Relaxed structures: Ti4CdAu

In Ti4CdAu, every Au atom was replaced by Zn or Ag. Each began in the structure of Ti4CdAu, and the atoms and the lattice relaxed within its symmetry.

Ti4CdAu (Pmmn), relaxed in PBEsol (our DFT code):
{"group": "Pmmn", "origin": 2, "cell": {"a": 2.901, "b": 12.121, "c": 5.801}, "sites": [["Au", "2a", 0.25, 0.25, 0.8745], ["Cd", "2a", 0.25, 0.25, 0.3776], ["Ti", "4e", 0.25, 0.5767, 0.3703], ["Ti", "4e", 0.25, 0.58, 0.8804]]}

Ti4CdAu (Pmmn), relaxed in GAM (VASP):
{"group": "Pmmn", "origin": 2, "cell": {"a": 2.951, "b": 12.465, "c": 5.892}, "sites": [["Au", "2a", 0.25, 0.25, 0.8749], ["Cd", "2a", 0.25, 0.25, 0.3767], ["Ti", "4e", 0.25, 0.5755, 0.3714], ["Ti", "4e", 0.25, 0.5776, 0.8789]]}

Ti4CdAu (Pmmn), relaxed in r2SCAN (our DFT code) (doubtful: it relaxed to a cell whose proportions differ from the given one's by over 8%):
{"group": "Pmmn", "origin": 2, "cell": {"a": 3.035, "b": 11.49, "c": 6.032}, "sites": [["Au", "2a", 0.25, 0.25, 0.8744], ["Cd", "2a", 0.25, 0.25, 0.3796], ["Ti", "4e", 0.25, 0.5765, 0.3694], ["Ti", "4e", 0.25, 0.5822, 0.8812]]}

Ti4CdAu (Pmmn), relaxed in HSE06 (our DFT code) (doubtful: it relaxed to a cell whose proportions differ from the given one's by over 8%):
{"group": "Pmmn", "origin": 2, "cell": {"a": 3.036, "b": 11.428, "c": 6.038}, "sites": [["Au", "2a", 0.25, 0.25, 0.8759], ["Cd", "2a", 0.25, 0.25, 0.3791], ["Ti", "4e", 0.25, 0.5758, 0.3704], ["Ti", "4e", 0.25, 0.5809, 0.88]]}

Ti4CdAu (Pmmn), relaxed in HISS (our DFT code) (doubtful: it relaxed to a cell whose proportions differ from the given one's by over 8%):
{"group": "Pmmn", "origin": 2, "cell": {"a": 3.039, "b": 11.309, "c": 6.045}, "sites": [["Au", "2a", 0.25, 0.25, 0.8762], ["Cd", "2a", 0.25, 0.25, 0.3787], ["Ti", "4e", 0.25, 0.5763, 0.371], ["Ti", "4e", 0.25, 0.5806, 0.8789]]}

Ti4ZnCd (Pmmn), relaxed in r2SCAN (our DFT code):
{"group": "Pmmn", "origin": 2, "cell": {"a": 2.801, "b": 13.112, "c": 5.586}, "sites": [["Cd", "2a", 0.25, 0.25, 0.3762], ["Ti", "4e", 0.25, 0.576, 0.3712], ["Ti", "4e", 0.25, 0.5772, 0.8788], ["Zn", "2a", 0.25, 0.25, 0.8748]]}

Ti4ZnCd (Pmmn), relaxed in HSE06 (our DFT code):
{"group": "Pmmn", "origin": 2, "cell": {"a": 2.806, "b": 13.231, "c": 5.586}, "sites": [["Cd", "2a", 0.25, 0.25, 0.3759], ["Ti", "4e", 0.25, 0.5736, 0.3723], ["Ti", "4e", 0.25, 0.5745, 0.8777], ["Zn", "2a", 0.25, 0.25, 0.875]]}

Ti4ZnCd (Pmmn), relaxed in HISS (our DFT code):
{"group": "Pmmn", "origin": 2, "cell": {"a": 2.799, "b": 13.189, "c": 5.564}, "sites": [["Cd", "2a", 0.25, 0.25, 0.3758], ["Ti", "4e", 0.25, 0.5735, 0.3723], ["Ti", "4e", 0.25, 0.5744, 0.8777], ["Zn", "2a", 0.25, 0.25, 0.875]]}

Ti4CdAg (Pmmn), relaxed in GAM (VASP):
{"group": "Pmmn", "origin": 2, "cell": {"a": 2.896, "b": 13.122, "c": 5.773}, "sites": [["Ag", "2a", 0.25, 0.25, 0.8748], ["Cd", "2a", 0.25, 0.25, 0.3754], ["Ti", "4e", 0.25, 0.5736, 0.3747], ["Ti", "4e", 0.25, 0.5737, 0.8755]]}

Ti4CdAg (Pmmn), relaxed in HSE06 (our DFT code):
{"group": "Pmmn", "origin": 2, "cell": {"a": 2.848, "b": 13.183, "c": 5.674}, "sites": [["Ag", "2a", 0.25, 0.25, 0.8747], ["Cd", "2a", 0.25, 0.25, 0.3749], ["Ti", "4e", 0.25, 0.5717, 0.8748], ["Ti", "4e", 0.25, 0.5723, 0.3755]]}

Ti4CdAg (Pmmn), relaxed in HISS (our DFT code):
{"group": "Pmmn", "origin": 2, "cell": {"a": 2.828, "b": 13.316, "c": 5.637}, "sites": [["Ag", "2a", 0.25, 0.25, 0.8746], ["Cd", "2a", 0.25, 0.25, 0.3747], ["Ti", "4e", 0.25, 0.5708, 0.8745], ["Ti", "4e", 0.25, 0.5716, 0.3759]]}
